Relaxed structures: C2/m Ga2O3(100) on I-4 ZnAl2Te4(100)

4 cells of Ga2O3(100) on 1 of ZnAl2Te4(100), with [010] along [010]; the film is strained by +1.9% and −1.2% in the plane and −0.2% along its normal. The learned potential PET-MAD placed the film on the substrate, for up to three pairs of terminations. DFT then relaxed up to 6 Å on each side of the interface, with the rest of the substrate held and the rest of the film rigid, and the same atoms of each slab alone.

The interface (12 Al, 64 Ga, 96 O, 24 Te and 6 Zn atoms), relaxed in r2SCAN+rVV10:
202
Lattice="6.006 0 0 0 11.8358 0 0 0 57.6" pbc="T T F"
Te 4.556 7.337 7.22
Te 1.445 10.41 7.304
Al 5.968 8.815 8.726
Zn 3.402 6.426 9.248
Al 2.594 11.357 9.318
Te 1.428 1.603 10.326
Te 4.589 4.353 10.356
Te 4.514 10.209 10.547
Te 1.482 7.556 10.556
Zn 6.002 0.029 11.965
Al 3.015 2.972 11.957
Al 0.005 5.905 11.951
Te 4.437 7.488 13.365
Te 1.59 10.266 13.386
Te 4.572 1.57 13.542
Te 1.413 4.348 13.521
Al 3.003 0 14.955
Zn 3.003 5.918 14.955
Al 0 8.877 14.955
Te 1.434 1.57 16.368
Te 4.593 4.348 16.389
Te 1.569 7.488 16.545
Te 4.416 10.266 16.525
Zn 0 0 17.958
Al 3.003 2.959 17.958
Al 0 5.918 17.958
Te 4.437 7.488 19.371
Te 1.59 10.266 19.392
Te 4.572 1.57 19.548
Te 1.413 4.348 19.527
Zn 2.997 5.956 20.953
Al 6 8.881 20.963
Al 3.004 11.816 20.971
Te 1.527 1.649 22.342
Te 4.468 4.304 22.399
Te 1.563 7.511 22.61
Te 4.427 10.252 22.563
Al 0.388 5.427 23.635
Zn 5.668 0.482 23.662
Al 3.009 2.913 24.21
Te 4.327 1.27 25.627
Te 1.506 4.463 25.653
O 0.021 0.119 28.564
O 3.003 0.127 28.588
O 0.022 2.678 28.61
O 3.001 2.687 28.581
O 0.012 6.047 28.56
O 3.017 6.051 28.573
O 0.011 8.593 28.578
O 3.015 8.596 28.583
Ga 1.511 1.397 28.841
Ga 4.519 1.404 28.788
Ga 1.515 7.321 28.84
Ga 4.516 7.321 28.844
Ga 0.013 4.367 29.418
Ga 3.014 4.368 29.418
Ga 0.012 10.283 29.413
Ga 3.012 10.284 29.419
O 1.514 4.392 30.492
O 4.516 4.387 30.488
O 1.51 10.283 30.492
O 4.517 10.286 30.487
O 1.512 1.369 30.725
O 4.515 1.372 30.696
O 1.512 7.292 30.725
O 4.518 7.292 30.727
Ga 0.003 1.408 31.741
Ga 3.022 1.406 31.742
Ga 0.012 7.328 31.762
Ga 3.014 7.327 31.759
Ga 1.513 4.265 32.435
Ga 4.516 4.269 32.434
Ga 1.512 10.189 32.435
Ga 4.516 10.189 32.435
O 3.017 3.05 32.551
O 0.009 3.051 32.552
O 0.011 5.68 32.63
O 3.015 5.68 32.63
O 0.011 8.97 32.563
O 3.014 8.97 32.56
O 0.008 11.6 32.626
O 3.017 11.598 32.626
O 1.512 4.464 34.437
O 4.515 4.464 34.437
O 1.512 10.382 34.437
O 4.515 10.382 34.437
O 1.514 1.226 34.53
O 4.516 1.226 34.53
O 1.514 7.144 34.53
O 4.516 7.144 34.53
Ga 0.012 5.912 34.606
Ga 3.015 5.912 34.606
Ga 0.012 11.83 34.606
Ga 3.015 11.83 34.606
Ga 1.512 2.855 35.397
Ga 4.515 2.855 35.397
Ga 1.512 8.773 35.397
Ga 4.515 8.773 35.397
O 0.01 2.9 36.453
O 3.013 2.9 36.453
O 0.01 5.768 36.531
O 3.013 5.768 36.531
O 0.01 8.817 36.453
O 3.013 8.817 36.453
O 0.01 11.686 36.531
O 3.013 11.686 36.531
Ga 1.512 5.811 37.588
Ga 4.515 5.811 37.588
Ga 1.512 11.729 37.588
Ga 4.515 11.729 37.588
Ga 0.009 2.755 38.379
Ga 3.012 2.755 38.379
Ga 0.009 8.672 38.379
Ga 3.012 8.672 38.379
O 1.511 1.523 38.454
O 4.513 1.523 38.454
O 1.511 4.202 38.547
O 4.514 4.202 38.547
O 1.511 7.441 38.454
O 4.513 7.441 38.454
O 1.511 10.12 38.547
O 4.514 10.12 38.547
O 0.011 2.979 40.364
O 3.014 2.979 40.364
O 0.011 8.896 40.364
O 3.014 8.896 40.364
Ga 1.513 4.426 40.532
Ga 4.516 4.426 40.532
O 0.012 5.658 40.456
O 3.015 5.658 40.456
Ga 1.513 10.344 40.532
Ga 4.516 10.344 40.532
O 0.012 11.576 40.456
O 3.015 11.576 40.456
Ga 0.01 1.37 41.323
Ga 3.013 1.37 41.323
Ga 0.01 7.288 41.323
Ga 3.013 7.288 41.323
O 1.512 1.414 42.38
O 4.515 1.414 42.38
O 1.512 7.332 42.38
O 4.515 7.332 42.38
O 1.512 4.283 42.458
O 4.515 4.283 42.458
O 1.512 10.2 42.458
O 4.515 10.2 42.458
Ga 0.011 4.325 43.514
Ga 3.014 4.325 43.514
Ga 0.011 10.243 43.514
Ga 3.014 10.243 43.514
Ga 1.511 1.269 44.305
Ga 4.514 1.269 44.305
Ga 1.511 7.187 44.305
Ga 4.514 7.187 44.305
O 0.009 0.037 44.38
O 3.012 0.037 44.38
O 0.009 5.955 44.38
O 3.012 5.955 44.38
O 0.009 2.717 44.474
O 3.013 2.717 44.474
O 0.009 8.634 44.474
O 3.013 8.634 44.474
O 1.512 1.496 46.282
O 4.515 1.496 46.282
O 1.512 7.414 46.282
O 4.515 7.414 46.282
O 1.512 4.125 46.356
O 4.515 4.125 46.356
O 1.512 10.043 46.356
O 4.515 10.043 46.356
Ga 0.01 2.908 46.49
Ga 3.013 2.908 46.49
Ga 0.01 8.826 46.49
Ga 3.013 8.826 46.49
Ga 1.511 5.77 47.16
Ga 4.514 5.77 47.16
Ga 1.511 11.688 47.16
Ga 4.514 11.688 47.16
O 0.01 5.809 48.191
O 3.013 5.809 48.191
O 0.01 11.727 48.191
O 3.013 11.727 48.191
O 0.01 2.799 48.437
O 3.013 2.799 48.437
O 0.01 8.716 48.437
O 3.013 8.716 48.437
Ga 1.511 2.812 49.515
Ga 4.514 2.812 49.515
Ga 1.511 8.729 49.515
Ga 4.514 8.729 49.515
Ga 0.009 5.779 50.081
Ga 3.012 5.779 50.081
Ga 0.009 11.697 50.081
Ga 3.012 11.697 50.081
O 1.511 4.504 50.339
O 4.513 4.504 50.339
O 1.511 10.422 50.339
O 4.513 10.422 50.339
O 1.511 1.13 50.361
O 4.514 1.13 50.361
O 1.511 7.048 50.361
O 4.514 7.048 50.361

The strained slab of C2/m Ga2O3(100) alone (64 Ga and 96 O atoms), relaxed in r2SCAN+rVV10:
160
Lattice="6.006 0 0 0 11.8358 0 0 0 35.84" pbc="T T F"
O 0.009 0.123 7.031
O 3.012 0.123 7.031
O 0.009 6.04 7.031
O 3.012 6.041 7.031
O 0.009 2.667 7.052
O 3.012 2.667 7.052
O 0.009 8.585 7.053
O 3.012 8.585 7.052
Ga 1.51 1.392 7.301
Ga 4.513 1.392 7.301
Ga 1.51 7.31 7.301
Ga 4.513 7.31 7.301
Ga 0.009 4.359 7.872
Ga 3.012 4.359 7.873
Ga 0.009 10.277 7.873
Ga 3.012 10.277 7.872
O 1.51 4.371 8.948
O 4.513 4.371 8.948
O 1.51 10.289 8.948
O 4.513 10.29 8.948
O 1.51 1.364 9.188
O 4.513 1.364 9.188
O 1.51 7.282 9.188
O 4.513 7.282 9.188
Ga 0.009 1.402 10.22
Ga 3.012 1.402 10.22
Ga 0.009 7.319 10.22
Ga 3.011 7.319 10.22
Ga 1.51 4.263 10.895
Ga 4.513 4.263 10.895
Ga 1.51 10.181 10.895
Ga 4.513 10.181 10.895
O 0.009 3.046 11.02
O 3.012 3.046 11.021
O 0.009 8.964 11.021
O 3.012 8.964 11.02
O 0.009 5.672 11.094
O 3.012 5.673 11.094
O 0.009 11.591 11.094
O 3.011 11.591 11.094
O 1.51 4.455 12.903
O 4.513 4.455 12.903
O 1.51 10.372 12.903
O 4.513 10.372 12.903
O 1.511 1.216 12.995
O 4.514 1.216 12.995
O 1.511 7.134 12.995
O 4.514 7.134 12.995
Ga 0.009 5.902 13.072
Ga 3.012 5.902 13.072
Ga 0.009 11.82 13.072
Ga 3.012 11.82 13.072
Ga 1.509 2.846 13.863
Ga 4.512 2.846 13.863
Ga 1.509 8.764 13.863
Ga 4.512 8.764 13.863
O 0.008 2.89 14.919
O 3.011 2.89 14.919
O 0.008 8.808 14.919
O 3.011 8.808 14.919
O 0.008 5.758 14.997
O 3.011 5.758 14.997
O 0.008 11.676 14.997
O 3.011 11.676 14.997
Ga 1.509 5.801 16.053
Ga 4.512 5.801 16.053
Ga 1.509 11.719 16.053
Ga 4.512 11.719 16.053
Ga 0.007 2.745 16.845
Ga 3.01 2.745 16.845
Ga 0.007 8.663 16.845
Ga 3.01 8.663 16.845
O 1.508 1.513 16.919
O 4.511 1.513 16.919
O 1.508 7.431 16.919
O 4.511 7.431 16.919
O 1.508 4.193 17.013
O 4.511 4.193 17.013
O 1.508 10.111 17.013
O 4.511 10.111 17.013
O 0.008 2.969 18.829
O 3.011 2.969 18.829
O 0.008 8.887 18.829
O 3.011 8.887 18.829
O 0.009 5.649 18.922
O 3.012 5.649 18.922
O 0.009 11.567 18.922
O 3.012 11.567 18.922
Ga 1.511 4.417 18.998
Ga 4.513 4.417 18.998
Ga 1.511 10.335 18.998
Ga 4.513 10.335 18.998
Ga 0.008 1.36 19.789
Ga 3.011 1.36 19.789
Ga 0.008 7.278 19.789
Ga 3.011 7.278 19.789
O 1.509 1.405 20.846
O 4.512 1.405 20.846
O 1.509 7.322 20.846
O 4.512 7.322 20.846
O 1.509 4.273 20.924
O 4.512 4.273 20.924
O 1.509 10.191 20.924
O 4.512 10.191 20.924
Ga 0.008 4.316 21.98
Ga 3.011 4.316 21.98
Ga 0.008 10.233 21.98
Ga 3.011 10.233 21.98
O 0.006 0.028 22.846
O 3.009 0.028 22.846
Ga 1.508 1.26 22.771
Ga 4.511 1.26 22.771
O 0.006 5.946 22.846
O 3.009 5.946 22.846
Ga 1.508 7.178 22.771
Ga 4.511 7.178 22.771
O 0.007 2.707 22.939
O 3.01 2.707 22.939
O 0.007 8.625 22.939
O 3.01 8.625 22.939
O 1.509 1.487 24.748
O 4.512 1.487 24.748
O 1.509 7.405 24.748
O 4.512 7.405 24.748
O 1.509 4.116 24.821
O 4.512 4.116 24.821
O 1.509 10.034 24.821
O 4.512 10.034 24.821
Ga 0.007 2.899 24.956
Ga 3.01 2.899 24.956
Ga 0.007 8.817 24.956
Ga 3.01 8.817 24.956
Ga 1.509 5.761 25.625
Ga 4.512 5.761 25.625
Ga 1.509 11.678 25.625
Ga 4.512 11.678 25.625
O 0.007 5.8 26.657
O 3.01 5.8 26.657
O 0.007 11.717 26.657
O 3.01 11.717 26.657
O 0.007 2.789 26.902
O 3.01 2.789 26.902
O 0.007 8.707 26.902
O 3.01 8.707 26.902
Ga 1.509 2.802 27.981
Ga 4.512 2.802 27.981
Ga 1.509 8.72 27.981
Ga 4.512 8.72 27.981
Ga 0.006 5.77 28.547
Ga 3.009 5.77 28.547
Ga 0.006 11.688 28.547
Ga 3.009 11.688 28.547
O 1.509 1.12 28.827
O 4.512 1.12 28.827
O 1.508 4.495 28.805
O 4.511 4.495 28.805
O 1.509 7.038 28.827
O 4.512 7.038 28.827
O 1.508 10.413 28.805
O 4.511 10.413 28.805
